Relaxed structures from a DFT study of one Ag atom on free-standing monolayer 1H-MoS2 with O in place of one S of the upper face

They can include metastable forms and reference structures, such as a clean host or a free molecule. Learned potentials proposed many of the starting structures, and made any amorphous part.

A slab (AgMo27OS53, net moment 1 μB), relaxed in r2SCAN+rVV10:
82
Lattice="14.2758 8.2421 0 -14.2758 8.2421 0 0 0 17" pbc="T T F"
S -0.001 0.003 6.036
S -1.601 2.742 6.184
S 1.599 2.742 6.184
S -6.348 5.495 6.236
S -3.178 5.49 6.229
S -0.001 5.497 6.213
S 3.176 5.49 6.23
S 6.346 5.495 6.236
S 9.514 5.492 6.219
S -7.934 8.244 6.233
S -4.761 8.24 6.24
S -1.59 8.238 6.233
S 1.588 8.238 6.233
S 4.759 8.24 6.24
S 7.932 8.244 6.233
S -11.101 8.252 6.188
S 11.099 8.252 6.188
S -9.51 10.99 6.224
S -6.343 10.987 6.237
S -3.168 10.986 6.23
S -0.001 10.975 6.221
S 3.166 10.985 6.23
S 6.341 10.987 6.237
S 9.508 10.99 6.224
S -1.582 13.723 6.182
S 1.58 13.723 6.182
S 4.76 13.734 6.219
Mo -1.524 0.879 7.686
Mo 1.522 0.879 7.686
Mo -0.001 3.642 7.743
Mo -0.001 14.725 7.67
Mo -3.168 3.644 7.772
Mo 3.166 3.644 7.772
Mo 6.345 3.662 7.79
Mo -11.124 6.421 7.751
Mo -7.941 6.413 7.786
Mo -4.759 6.405 7.793
Mo -1.586 6.399 7.782
Mo 1.584 6.399 7.782
Mo 4.757 6.405 7.793
Mo 7.939 6.413 7.787
Mo 11.122 6.421 7.751
Mo -9.537 9.16 7.774
Mo -6.349 9.157 7.794
Mo -3.171 9.157 7.792
Mo -0.001 9.151 7.787
Mo 3.169 9.157 7.792
Mo 6.347 9.157 7.794
Mo 9.535 9.16 7.774
Mo -4.751 11.909 7.786
Mo -1.572 11.914 7.768
Mo 1.57 11.914 7.767
Mo 4.749 11.909 7.786
Mo 7.929 11.904 7.79
O -0.001 0.002 8.788
S -4.747 2.739 9.338
S -1.551 2.675 9.294
S 1.549 2.675 9.294
S 4.745 2.739 9.338
S -6.353 5.495 9.346
S -3.165 5.471 9.339
S -0.001 5.459 9.325
S 3.163 5.471 9.339
S 6.35 5.495 9.346
S -11.192 8.247 9.303
S -7.955 8.245 9.342
S -4.759 8.24 9.35
S -1.585 8.231 9.344
S 1.583 8.231 9.344
S 4.757 8.24 9.35
S 7.952 8.245 9.342
S 11.19 8.247 9.303
S -6.34 10.993 9.346
S -3.157 11.005 9.339
S -0.001 10.995 9.338
S 3.155 11.005 9.339
S 6.338 10.993 9.346
S -4.732 13.75 9.329
S -1.54 13.815 9.311
S 1.538 13.815 9.311
S 4.73 13.75 9.329
Ag 0 15.464 10.964

A slab (AgMo27OS53, net moment 1 μB), relaxed in r2SCAN+rVV10:
82
Lattice="14.2758 8.2421 0 -14.2758 8.2421 0 0 0 17" pbc="T T F"
S 0 0.007 6.029
S 1.596 2.747 6.177
S -4.77 2.757 6.209
S -1.601 2.75 6.172
S 4.763 2.757 6.213
S -9.517 5.5 6.203
S -6.349 5.504 6.221
S -3.179 5.496 6.217
S -0.002 5.504 6.203
S 3.174 5.497 6.219
S 6.346 5.503 6.226
S 9.515 5.501 6.212
S -4.762 8.248 6.227
S -1.591 8.245 6.221
S 1.586 8.245 6.221
S 4.756 8.247 6.227
S -11.105 8.262 6.177
S -7.935 8.253 6.219
S 7.928 8.252 6.217
S 11.098 8.257 6.179
S -6.344 10.997 6.226
S -3.172 10.993 6.217
S -0.003 10.985 6.209
S 3.164 10.994 6.217
S 6.339 10.995 6.221
S -1.582 13.735 6.179
S 1.575 13.733 6.172
Mo -1.523 0.888 7.672
Mo 1.521 0.885 7.681
Mo -0.002 3.648 7.735
Mo -11.124 6.427 7.734
Mo 11.124 6.429 7.75
Mo 0.001 14.732 7.672
Mo -3.17 3.65 7.76
Mo -6.349 3.671 7.775
Mo 3.165 3.652 7.762
Mo 6.343 3.669 7.78
Mo -7.942 6.42 7.771
Mo -4.761 6.413 7.779
Mo -1.587 6.406 7.77
Mo 1.583 6.407 7.771
Mo 4.755 6.413 7.781
Mo 7.938 6.423 7.776
Mo -9.537 9.168 7.762
Mo -6.351 9.165 7.781
Mo -3.173 9.165 7.78
Mo -0.001 9.161 7.774
Mo 3.167 9.166 7.779
Mo 6.345 9.165 7.78
Mo 9.528 9.17 7.754
Mo -4.751 11.916 7.776
Mo -1.577 11.92 7.754
Mo 1.569 11.924 7.76
Mo 4.748 11.917 7.77
O -0.003 0.005 8.781
S -4.752 2.747 9.324
S -1.552 2.681 9.287
S 1.549 2.684 9.287
S 4.744 2.746 9.327
S -9.548 5.517 9.314
S -6.355 5.503 9.332
S -3.167 5.479 9.326
S -0.003 5.468 9.314
S 3.162 5.48 9.328
S 6.349 5.504 9.335
S 9.54 5.515 9.322
S -4.761 8.247 9.336
S -1.586 8.239 9.331
S 1.582 8.24 9.332
S 4.755 8.248 9.336
S -11.184 8.252 9.287
S -7.955 8.251 9.328
S 7.949 8.255 9.329
S 11.199 8.253 9.308
S -6.341 11 9.335
S -3.158 11.01 9.329
S -0.003 11.006 9.324
S 3.155 11.013 9.325
S 6.336 11.002 9.331
S -1.535 13.824 9.308
S 1.54 13.81 9.286
Ag 13.313 7.701 10.971

A slab (AgMo27OS53, net moment 1 μB), relaxed in r2SCAN+rVV10:
82
Lattice="14.2758 8.2421 0 -14.2758 8.2421 0 0 0 17" pbc="T T F"
S -0.001 0.006 6.03
S -4.768 2.762 6.21
S -1.597 2.754 6.179
S 1.595 2.754 6.179
S 4.766 2.762 6.21
S -9.516 5.501 6.204
S -6.347 5.507 6.222
S -3.177 5.502 6.218
S -0.001 5.503 6.213
S 3.175 5.502 6.218
S 6.345 5.507 6.222
S 9.514 5.501 6.204
S -1.588 8.247 6.227
S 1.585 8.247 6.227
S -11.101 8.263 6.173
S -7.934 8.256 6.218
S -4.759 8.251 6.228
S 4.757 8.251 6.228
S 7.932 8.256 6.218
S 11.098 8.263 6.173
S -6.342 10.998 6.221
S -3.168 10.997 6.22
S -0.001 10.99 6.214
S 3.166 10.997 6.22
S 6.34 10.998 6.221
S -1.575 13.738 6.178
S 1.573 13.738 6.178
Mo -1.526 0.884 7.673
Mo 1.523 0.885 7.673
Mo -11.122 6.43 7.735
Mo 11.12 6.43 7.735
Mo -0.001 14.734 7.682
Mo -0.001 3.646 7.75
Mo -6.349 3.672 7.775
Mo -3.172 3.658 7.754
Mo 3.17 3.658 7.754
Mo 6.347 3.672 7.775
Mo -7.942 6.423 7.771
Mo -4.76 6.416 7.78
Mo -1.588 6.408 7.777
Mo 1.586 6.408 7.777
Mo 4.758 6.417 7.78
Mo 7.939 6.423 7.771
Mo -9.537 9.172 7.76
Mo -6.349 9.168 7.78
Mo -3.171 9.169 7.782
Mo -0.001 9.166 7.78
Mo 3.168 9.169 7.782
Mo 6.347 9.168 7.78
Mo 9.535 9.172 7.76
Mo -4.752 11.92 7.772
Mo -1.575 11.927 7.763
Mo 1.573 11.927 7.763
Mo 4.75 11.92 7.772
O -0.001 0.009 8.782
S -1.543 2.669 9.309
S 1.541 2.669 9.309
S -4.75 2.751 9.324
S 4.748 2.751 9.324
S -9.546 5.52 9.314
S -6.355 5.505 9.331
S -3.17 5.481 9.33
S -0.001 5.475 9.323
S 3.167 5.481 9.33
S 6.353 5.505 9.331
S 9.544 5.52 9.314
S -1.587 8.243 9.335
S 1.584 8.243 9.335
S -11.185 8.255 9.287
S -7.955 8.255 9.326
S -4.761 8.251 9.337
S 4.758 8.251 9.337
S 7.953 8.255 9.326
S 11.183 8.255 9.287
S -6.34 11.003 9.332
S -3.16 11.015 9.329
S -0.001 11.012 9.328
S 3.158 11.015 9.329
S 6.338 11.003 9.332
S -1.545 13.811 9.288
S 1.542 13.811 9.288
Ag -0.002 1.12 10.97

A slab (AgMo27OS53, net moment 1 μB), relaxed in r2SCAN+rVV10:
82
Lattice="14.2758 8.2421 0 -14.2758 8.2421 0 0 0 17" pbc="T T F"
Ag 0.001 14.51 5.903
S -0.001 0.009 7.758
S -1.599 2.745 7.933
S 1.597 2.745 7.933
S -11.098 8.26 7.931
S 11.096 8.26 7.931
S -1.582 13.726 7.924
S 1.58 13.726 7.924
S -4.768 2.753 7.972
S 4.766 2.753 7.972
S -9.512 5.494 7.965
S -6.345 5.497 7.984
S -3.177 5.492 7.978
S -0.001 5.499 7.963
S 3.175 5.492 7.978
S 6.343 5.497 7.984
S 9.511 5.494 7.965
S -7.931 8.246 7.979
S -4.76 8.241 7.988
S -1.59 8.238 7.982
S 1.588 8.237 7.982
S 4.758 8.241 7.988
S 7.929 8.246 7.979
S -6.344 10.989 7.984
S -3.173 10.986 7.976
S -0.001 10.974 7.963
S 3.171 10.986 7.976
S 6.342 10.989 7.984
Mo -1.528 0.882 9.438
Mo 1.526 0.882 9.438
Mo -0.001 14.723 9.441
Mo -3.167 3.647 9.52
Mo -0.001 3.643 9.492
Mo 3.165 3.647 9.52
Mo -6.347 3.664 9.538
Mo 6.345 3.664 9.538
Mo -11.12 6.428 9.496
Mo -7.939 6.414 9.534
Mo -4.758 6.406 9.542
Mo -1.586 6.4 9.532
Mo 1.584 6.4 9.532
Mo 4.756 6.406 9.542
Mo 7.937 6.414 9.534
Mo 11.118 6.428 9.496
Mo -9.534 9.162 9.521
Mo -6.349 9.159 9.542
Mo -3.171 9.159 9.54
Mo -0.001 9.154 9.535
Mo 3.169 9.159 9.54
Mo 6.347 9.159 9.542
Mo 9.532 9.162 9.521
Mo -4.752 11.912 9.531
Mo -1.573 11.912 9.518
Mo 1.571 11.912 9.518
Mo 4.75 11.912 9.531
O -0.001 0.003 10.498
S -1.555 2.677 11.043
S 1.553 2.677 11.043
S -11.179 8.249 11.044
S 11.177 8.249 11.044
S -1.543 13.795 11.042
S 1.542 13.795 11.041
S -4.747 2.741 11.085
S 4.745 2.741 11.085
S -9.548 5.514 11.075
S -6.352 5.496 11.095
S -3.165 5.473 11.089
S -0.001 5.46 11.075
S 3.163 5.473 11.088
S 6.35 5.496 11.095
S 9.546 5.514 11.075
S -7.953 8.246 11.089
S -4.758 8.242 11.097
S -1.584 8.234 11.092
S 1.582 8.234 11.092
S 4.757 8.242 11.097
S 7.951 8.246 11.089
S -6.339 10.996 11.094
S -3.157 11.006 11.086
S -0.001 11 11.082
S 3.155 11.006 11.086
S 6.337 10.996 11.093

A slab (AgMo27OS53, net moment 1 μB), relaxed in r2SCAN+rVV10:
82
Lattice="14.2758 8.2421 0 -14.2758 8.2421 0 0 0 17" pbc="T T F"
Ag 12.606 7.278 5.885
S 0.018 0.011 7.771
S -1.577 2.758 7.943
S 11.124 8.264 7.932
S -1.558 13.744 7.932
S 1.6 13.741 7.943
S -4.75 2.765 7.985
S 1.622 2.752 7.955
S 4.785 2.763 7.991
S -9.494 5.506 7.981
S -6.327 5.509 8
S -3.156 5.503 7.994
S 0.021 5.51 7.981
S 3.195 5.503 7.997
S 6.363 5.509 8
S 9.53 5.502 7.971
S -1.569 8.25 8
S -11.082 8.272 7.955
S -7.913 8.258 7.997
S -4.741 8.252 8.005
S 1.607 8.251 8
S 4.775 8.254 8.005
S 7.946 8.26 7.993
S -6.324 10.999 8
S -3.15 10.994 7.993
S 0.019 10.989 7.986
S 3.187 11 7.994
S 6.36 11.002 8
Mo -1.504 0.887 9.441
Mo 0.016 14.739 9.441
Mo 1.545 0.893 9.47
Mo -3.148 3.655 9.534
Mo 0.022 3.652 9.509
Mo 3.187 3.659 9.541
Mo -11.103 6.436 9.509
Mo -1.565 6.411 9.549
Mo 7.96 6.428 9.546
Mo 11.142 6.433 9.499
Mo -9.513 9.173 9.541
Mo 9.55 9.174 9.541
Mo -4.729 11.922 9.546
Mo -1.556 11.926 9.541
Mo 1.591 11.931 9.534
Mo 4.769 11.924 9.549
Mo -6.328 3.676 9.554
Mo 6.366 3.676 9.555
Mo -7.92 6.426 9.551
Mo -4.739 6.417 9.558
Mo 1.604 6.413 9.55
Mo 4.777 6.419 9.559
Mo -6.329 9.17 9.559
Mo -3.151 9.169 9.558
Mo 0.019 9.166 9.554
Mo 3.187 9.173 9.558
Mo 6.364 9.172 9.558
O 0.02 0.012 10.518
S -1.535 2.685 11.053
S 1.574 2.694 11.066
S -4.728 2.751 11.101
S 4.769 2.753 11.104
S -9.529 5.524 11.091
S -6.333 5.507 11.111
S -3.145 5.481 11.103
S 0.019 5.47 11.091
S 3.184 5.487 11.107
S 6.374 5.51 11.109
S 9.569 5.525 11.085
S -1.565 8.244 11.11
S 1.603 8.247 11.111
S -11.157 8.259 11.066
S -7.932 8.257 11.107
S -4.739 8.251 11.115
S 4.776 8.255 11.115
S 7.971 8.258 11.104
S 11.201 8.258 11.053
S -6.317 11.008 11.109
S -3.139 11.017 11.104
S 0.018 11.014 11.101
S 3.174 11.021 11.103
S 6.356 11.008 11.11
S -1.524 13.814 11.053
S 1.557 13.814 11.053

A slab (AgMo27OS53, net moment 1 μB), relaxed in r2SCAN+rVV10:
82
Lattice="14.2758 8.2421 0 -14.2758 8.2421 0 0 0 17" pbc="T T F"
Ag -0.004 1.953 5.888
S -0.001 0 7.768
S -1.597 2.738 7.93
S 1.595 2.738 7.93
S -11.101 8.249 7.941
S 11.098 8.249 7.941
S 4.768 2.752 7.984
S -6.349 5.496 7.998
S -3.181 5.493 7.99
S -0.001 5.5 7.968
S 3.179 5.493 7.99
S 6.346 5.496 7.998
S -7.934 8.245 7.992
S -4.761 8.242 8.003
S -1.59 8.24 7.997
S 1.588 8.24 7.997
S 4.759 8.242 8.003
S 7.931 8.244 7.992
S -6.343 10.987 7.998
S -3.169 10.987 7.994
S -0.001 10.979 7.988
S 3.167 10.986 7.994
S 6.341 10.987 7.998
S 9.506 10.994 7.984
S -4.762 13.732 7.979
S -1.573 13.724 7.953
S 1.57 13.724 7.953
S 4.759 13.732 7.979
Mo -1.521 0.879 9.44
Mo 1.519 0.879 9.439
Mo -3.171 3.647 9.539
Mo -0.001 3.639 9.496
Mo 3.169 3.647 9.539
Mo -7.942 6.413 9.546
Mo -1.588 6.398 9.543
Mo 1.586 6.397 9.543
Mo 7.94 6.412 9.547
Mo -9.538 9.162 9.531
Mo 9.535 9.162 9.532
Mo -4.752 11.909 9.548
Mo -1.576 11.915 9.539
Mo 1.574 11.914 9.539
Mo 4.75 11.909 9.548
Mo -3.153 14.66 9.507
Mo -0.001 14.72 9.468
Mo 3.151 14.66 9.507
Mo 6.347 3.663 9.552
Mo -4.761 6.407 9.556
Mo 4.759 6.407 9.556
Mo -6.351 9.158 9.555
Mo -3.172 9.158 9.556
Mo -0.001 9.154 9.552
Mo 3.169 9.158 9.556
Mo 6.349 9.158 9.556
Mo 7.927 11.905 9.552
O -0.001 16.481 10.516
S -4.748 2.74 11.099
S -1.552 2.676 11.051
S 1.55 2.676 11.051
S 4.745 2.739 11.099
S -6.355 5.496 11.108
S -3.167 5.473 11.102
S -0.001 5.455 11.082
S 3.165 5.473 11.102
S 6.353 5.496 11.108
S 9.547 5.511 11.089
S -11.185 8.249 11.051
S -7.958 8.245 11.101
S -4.761 8.241 11.112
S -1.585 8.229 11.106
S 1.583 8.23 11.106
S 4.759 8.241 11.112
S 7.956 8.245 11.101
S 11.183 8.249 11.051
S -6.341 10.993 11.109
S -3.16 11.003 11.105
S -0.001 10.998 11.101
S 3.158 11.003 11.105
S 6.339 10.993 11.109
S -1.546 13.794 11.064
S 1.545 13.795 11.063
S 4.727 13.753 11.089

A slab (Mo27OS53), relaxed in r2SCAN+rVV10:
81
Lattice="14.2758 8.2421 0 -14.2758 8.2421 0 0 0 17" pbc="T T F"
S -0.001 0 6.845
S -1.597 2.739 6.995
S 1.594 2.739 6.995
S 4.762 2.75 7.03
S -4.765 2.75 7.029
S -9.515 5.493 7.022
S -6.346 5.497 7.041
S -3.175 5.491 7.036
S -0.002 5.498 7.022
S 3.172 5.491 7.036
S 6.343 5.496 7.04
S 9.513 5.492 7.022
S -7.935 8.245 7.037
S -4.76 8.242 7.046
S -1.589 8.242 7.041
S 1.586 8.241 7.041
S 4.757 8.242 7.045
S 7.932 8.245 7.035
S -11.107 8.254 6.996
S 11.104 8.254 6.995
S -6.344 10.988 7.041
S -3.169 10.99 7.038
S -0.002 10.984 7.03
S 3.167 10.99 7.036
S 6.342 10.989 7.04
S -1.576 13.732 6.996
S 1.573 13.733 6.996
Mo -1.521 0.877 8.501
Mo 1.518 0.877 8.501
Mo -0.002 14.73 8.502
Mo -3.167 3.645 8.579
Mo -0.002 3.643 8.554
Mo 3.164 3.646 8.579
Mo -6.346 3.663 8.594
Mo 6.343 3.663 8.595
Mo -11.122 6.42 8.554
Mo -7.94 6.413 8.59
Mo -4.758 6.406 8.599
Mo -1.586 6.402 8.591
Mo 1.583 6.402 8.59
Mo 4.755 6.406 8.597
Mo 7.938 6.413 8.589
Mo 11.119 6.421 8.554
Mo -9.537 9.16 8.58
Mo -6.35 9.158 8.599
Mo -3.171 9.161 8.599
Mo -0.001 9.159 8.595
Mo 3.168 9.161 8.598
Mo 6.348 9.158 8.597
Mo 9.534 9.16 8.578
Mo -4.753 11.911 8.591
Mo -1.576 11.921 8.581
Mo 1.574 11.92 8.58
Mo 4.751 11.911 8.59
O -0.002 0 9.575
S -4.747 2.739 10.142
S -1.555 2.679 10.104
S 1.552 2.679 10.104
S 4.744 2.74 10.143
S -9.546 5.51 10.134
S -3.165 5.473 10.146
S -0.001 5.463 10.133
S 3.163 5.474 10.145
S 6.349 5.496 10.15
S 9.543 5.511 10.133
S -11.181 8.247 10.104
S -7.955 8.245 10.146
S 7.951 8.245 10.145
S 11.177 8.248 10.103
S -3.16 11.008 10.147
S -0.001 11.005 10.144
S 3.158 11.007 10.146
S 6.339 10.994 10.15
S -1.545 13.801 10.105
S 1.542 13.8 10.104
S -6.352 5.495 10.151
S -4.76 8.242 10.155
S -1.585 8.236 10.151
S 1.583 8.236 10.15
S 4.757 8.242 10.153
S -6.342 10.995 10.151
